Relaxed structures: Fm-3m PbS(100) on P-62m NaO(10-10)

3 cells of PbS(100) on 2 of NaO(10-10), with [011] along [0001]; the film is strained by +4.7% and −3.2% in the plane and −0.1% along its normal. The learned potential PET-MAD placed the film on the substrate, for up to three pairs of terminations. DFT then relaxed up to 6 Å on each side of the interface, with the rest of the substrate held and the rest of the film rigid, and the same atoms of each slab alone.

The interface (48 Na, 48 O, 24 Pb and 24 S atoms), relaxed in r2SCAN+rVV10:
144
Lattice="4.4 0 0 0 12.211 0 0 0 56" pbc="T T F"
Na 2.2 4.462 6.576
Na 2.2 10.568 6.576
Na 4.399 2.004 6.822
O 0.749 6.067 6.776
O 3.641 6.073 6.791
Na 4.399 8.11 6.822
O 0.749 12.172 6.776
O 3.641 12.178 6.791
O 1.435 3.062 8.345
O 2.958 3.068 8.34
O 1.435 9.168 8.345
O 2.958 9.173 8.34
Na 2.196 0.82 8.423
Na 2.196 6.925 8.423
Na 4.399 4.878 8.505
Na 4.399 10.984 8.505
Na 4.399 2.133 10.008
Na 4.399 8.239 10.008
O 0.767 0.012 10.225
O 3.633 0.009 10.228
O 0.767 6.117 10.225
O 3.633 6.115 10.228
Na 2.2 4.172 10.368
Na 2.2 10.277 10.368
Na 2.2 1.117 11.791
Na 2.2 7.222 11.791
O 0.772 3.053 11.962
O 3.628 3.053 11.962
O 0.772 9.158 11.962
O 3.628 9.158 11.962
Na 0 5.189 12.138
Na 0 11.295 12.138
O 1.438 0 13.725
O 2.962 0 13.725
Na 0 1.832 13.725
Na 2.2 3.872 13.725
O 1.438 6.106 13.725
O 2.962 6.106 13.725
Na 0 7.938 13.725
Na 2.2 9.977 13.725
Na 0 5.189 15.312
Na 0 11.295 15.312
O 0.772 3.053 15.488
O 3.628 3.053 15.488
O 0.772 9.158 15.488
O 3.628 9.158 15.488
Na 2.2 1.117 15.66
Na 2.2 7.222 15.66
Na 2.2 4.17 17.078
Na 2.2 10.275 17.078
O 0.772 0 17.25
O 3.628 0 17.25
O 0.772 6.106 17.25
O 3.628 6.106 17.25
Na 0 2.137 17.426
Na 0 8.242 17.426
Na 2.2 0.819 19.013
O 1.438 3.053 19.013
O 2.962 3.053 19.013
Na 0 4.885 19.013
Na 2.2 6.925 19.013
O 1.438 9.158 19.013
O 2.962 9.158 19.013
Na 0 10.991 19.013
Na 0 2.137 20.599
Na 0 8.242 20.599
O 0.772 0 20.775
O 3.628 0 20.775
O 0.772 6.106 20.775
O 3.628 6.106 20.775
Na 2.2 4.17 20.947
Na 2.2 10.275 20.947
Na 2.183 7.242 22.323
Na 2.207 1.109 22.416
O 0.761 3.028 22.549
O 3.625 3.017 22.521
O 0.772 9.2 22.511
O 3.635 9.204 22.52
Na 4.37 5.151 22.713
Na 0.011 11.332 22.773
O 2.897 6.135 24.22
Na 0.007 7.897 24.168
Na 0.015 1.82 24.32
Na 2.139 3.909 24.328
O 1.387 6.101 24.295
Na 2.219 9.984 24.357
O 1.449 0.02 24.484
O 2.969 12.2 24.47
O 3.62 3.186 25.839
Na 4.262 5.277 25.886
O 0.847 9.062 25.945
O 3.748 8.903 26.028
Na 2.214 7.309 26.094
Na 4.326 11.098 26.069
O 0.691 3.153 26.151
Na 2.249 1.457 26.295
S 2.933 6.111 28.409
Pb 0.227 8.418 28.382
Pb 0.631 3.926 28.54
S 2.825 10.446 28.755
S 2.884 2.083 28.901
Pb 0.494 0.128 29.021
Pb 2.782 6.203 31.43
S 0.578 8.222 31.538
S 0.6 4.178 31.619
Pb 2.749 10.168 31.632
S 0.597 0.089 31.658
Pb 2.771 2.228 31.711
Pb 0.588 0.092 34.61
S 2.788 2.128 34.61
Pb 0.588 4.163 34.61
S 2.788 6.198 34.61
Pb 0.588 8.233 34.61
S 2.788 10.268 34.61
S 0.588 0.092 37.581
Pb 2.788 2.128 37.581
S 0.588 4.163 37.581
Pb 2.788 6.198 37.581
S 0.588 8.233 37.581
Pb 2.788 10.268 37.581
Pb 0.588 0.092 40.551
S 2.788 2.128 40.551
Pb 0.588 4.163 40.551
S 2.788 6.198 40.551
Pb 0.588 8.233 40.551
S 2.788 10.268 40.551
S 0.588 0.092 43.522
Pb 2.788 2.128 43.522
S 0.588 4.163 43.522
Pb 2.788 6.198 43.522
S 0.588 8.233 43.522
Pb 2.788 10.268 43.522
Pb 0.593 0.095 46.625
Pb 0.593 4.166 46.625
Pb 0.593 8.236 46.625
S 2.799 2.13 46.667
S 2.799 6.2 46.667
S 2.799 10.27 46.667
S 0.594 0.089 49.391
Pb 2.782 2.119 49.431
S 0.594 4.159 49.391
Pb 2.782 6.189 49.431
S 0.594 8.23 49.391
Pb 2.782 10.259 49.431

The strained slab of Fm-3m PbS(100) alone (24 Pb and 24 S atoms), relaxed in r2SCAN+rVV10:
48
Lattice="4.4 0 0 0 12.211 0 0 0 34.56" pbc="T T F"
Pb 0.45 0.087 6.918
Pb 0.45 4.157 6.914
Pb 0.451 8.228 6.918
S 2.894 2.123 6.957
S 2.895 6.194 6.96
S 2.895 10.266 6.958
S 0.615 0.088 9.691
Pb 2.773 2.126 9.733
S 0.616 4.16 9.691
Pb 2.772 6.195 9.733
S 0.614 8.227 9.689
Pb 2.772 10.262 9.733
Pb 0.568 0.088 12.825
S 2.768 2.123 12.825
Pb 0.568 4.158 12.825
S 2.768 6.194 12.825
Pb 0.568 8.229 12.825
S 2.768 10.264 12.825
S 0.568 0.088 15.796
Pb 2.768 2.123 15.796
S 0.568 4.158 15.796
Pb 2.768 6.194 15.796
S 0.568 8.229 15.796
Pb 2.768 10.264 15.796
Pb 0.568 0.088 18.767
S 2.768 2.123 18.767
Pb 0.568 4.158 18.767
S 2.768 6.194 18.767
Pb 0.568 8.229 18.767
S 2.768 10.264 18.767
S 0.568 0.088 21.738
Pb 2.768 2.123 21.738
S 0.568 4.158 21.738
Pb 2.768 6.194 21.738
S 0.568 8.229 21.738
Pb 2.768 10.264 21.738
Pb 0.572 0.091 24.84
Pb 0.572 4.162 24.84
Pb 0.572 8.232 24.84
S 2.778 2.125 24.883
S 2.778 6.196 24.883
S 2.778 10.266 24.883
S 0.573 0.085 27.607
Pb 2.762 2.114 27.646
S 0.573 4.155 27.607
Pb 2.762 6.185 27.646
S 0.573 8.225 27.607
Pb 2.762 10.255 27.646
